Relaxed surfaces of W7Mo (R-3m)

Miller indices refer to the conventional cell with roughly a = 9.0 Å, c = 11.0 Å. A slab's termination, or an adsorbate's site, needn't be the most stable one. Unless it was free, the lattice is the bulk crystal's, which may come from another functional.

A (01-12) slab with H2O added as an adsorbate (H2Mo4OW28), relaxed in RPBE with the first 16 atoms held:
35
Lattice="6.3881 0 0 0 9.0341 0 0 0 21.519" pbc="T T F"
W 2.396 0 6.194
W 5.589 0 6.199
W 0.793 2.252 6.195
W 3.998 2.256 6.194
Mo 2.396 4.517 6.179
W 5.591 4.517 6.2
W 0.793 6.782 6.195
W 3.998 6.778 6.194
W 0.799 0 8.377
Mo 3.992 0 8.376
W 2.397 2.259 8.372
W 5.587 2.256 8.376
W 0.799 4.517 8.368
W 3.992 4.517 8.37
W 2.397 6.775 8.372
W 5.587 6.778 8.376
W 5.586 -0.001 10.633
W 0.8 2.255 10.637
W 2.395 4.517 10.645
W 5.592 4.518 10.648
W 0.801 6.778 10.643
Mo 2.398 9.032 10.632
W 3.99 2.272 10.65
W 3.991 6.762 10.654
W 0.8 -0.001 12.822
W 3.99 0.003 12.82
W 5.606 2.245 12.805
W 2.378 2.25 12.805
W 0.8 4.515 12.816
W 2.383 6.782 12.816
W 5.603 6.785 12.812
Mo 3.989 4.525 12.935
O 4.039 4.483 15.345
H 4.936 4.124 15.493
H 3.431 3.752 15.564

A (01-12) slab with H2O added as an adsorbate (H2Mo4OW28), relaxed in RPBE with the first 16 atoms held:
35
Lattice="6.3881 0 0 0 9.0341 0 0 0 21.519" pbc="T T F"
W 2.396 0 6.194
W 5.589 0 6.199
W 0.793 2.252 6.195
W 3.998 2.256 6.194
Mo 2.396 4.517 6.179
W 5.591 4.517 6.2
W 0.793 6.782 6.195
W 3.998 6.778 6.194
W 0.799 0 8.377
Mo 3.992 0 8.376
W 2.397 2.259 8.372
W 5.587 2.256 8.376
W 0.799 4.517 8.368
W 3.992 4.517 8.37
W 2.397 6.775 8.372
W 5.587 6.778 8.376
W 3.99 2.245 10.649
W 0.799 2.255 10.635
W 2.398 4.518 10.639
W 5.587 4.518 10.641
W 0.8 6.779 10.641
Mo 2.395 9.032 10.639
W 5.588 9.032 10.643
W 3.99 6.788 10.654
W 0.803 0.002 12.82
W 2.378 2.263 12.801
W 5.609 2.261 12.801
W 0.799 4.516 12.819
Mo 3.993 4.513 12.84
W 2.381 6.77 12.809
W 5.606 6.773 12.808
W 3.992 9.028 12.925
O 4.019 0.008 15.298
H 4.852 0.486 15.481
H 3.302 0.639 15.51

A (01-12) slab with NH3 added as an adsorbate (H3Mo4NW28), relaxed in RPBE with the first 16 atoms held:
36
Lattice="6.3881 0 0 0 9.0341 0 0 0 21.519" pbc="T T F"
W 2.396 0 6.194
W 5.589 0 6.199
W 0.793 2.252 6.195
W 3.998 2.256 6.194
Mo 2.396 4.517 6.179
W 5.591 4.517 6.2
W 0.793 6.782 6.195
W 3.998 6.778 6.194
W 0.799 0 8.377
Mo 3.992 0 8.376
W 2.397 2.259 8.372
W 5.587 2.256 8.376
W 0.799 4.517 8.368
W 3.992 4.517 8.37
W 2.397 6.775 8.372
W 5.587 6.778 8.376
Mo 2.395 -0.001 10.635
W 5.591 -0.001 10.64
W 0.799 2.256 10.636
W 2.399 4.517 10.638
W 5.586 4.517 10.64
W 0.799 6.777 10.636
W 3.99 2.242 10.654
W 3.99 6.792 10.653
W 2.377 2.264 12.803
W 5.609 2.261 12.804
W 0.798 4.516 12.822
Mo 3.992 4.515 12.843
W 2.378 6.769 12.803
W 5.607 6.772 12.804
W 0.801 9.033 12.813
W 3.993 9.033 12.963
N 4.001 0.016 15.286
H 3.978 0.977 15.635
H 4.846 8.597 15.641
H 3.186 8.554 15.653

A (01-12) slab with NH3 added as an adsorbate (H3Mo4NW28), relaxed in RPBE with the first 16 atoms held:
36
Lattice="6.3881 0 0 0 9.0341 0 0 0 21.519" pbc="T T F"
W 2.396 0 6.194
W 5.589 0 6.199
W 0.793 2.252 6.195
W 3.998 2.256 6.194
Mo 2.396 4.517 6.179
W 5.591 4.517 6.2
W 0.793 6.782 6.195
W 3.998 6.778 6.194
W 0.799 0 8.377
Mo 3.992 0 8.376
W 2.397 2.259 8.372
W 5.587 2.256 8.376
W 0.799 4.517 8.368
W 3.992 4.517 8.37
W 2.397 6.775 8.372
W 5.587 6.778 8.376
Mo 2.399 0 10.631
W 5.586 0 10.633
W 0.801 2.255 10.639
W 2.394 4.517 10.643
W 5.592 4.517 10.644
W 0.801 6.78 10.639
W 3.991 2.274 10.653
W 3.991 6.76 10.653
W 0.801 0 12.824
W 3.991 0.001 12.823
W 2.381 2.249 12.809
W 5.605 2.245 12.809
W 0.798 4.519 12.811
W 2.381 6.787 12.809
W 5.604 6.789 12.809
Mo 3.993 4.515 12.967
N 3.995 4.511 15.313
H 3.956 3.552 15.669
H 3.186 5.022 15.674
H 4.845 4.953 15.668
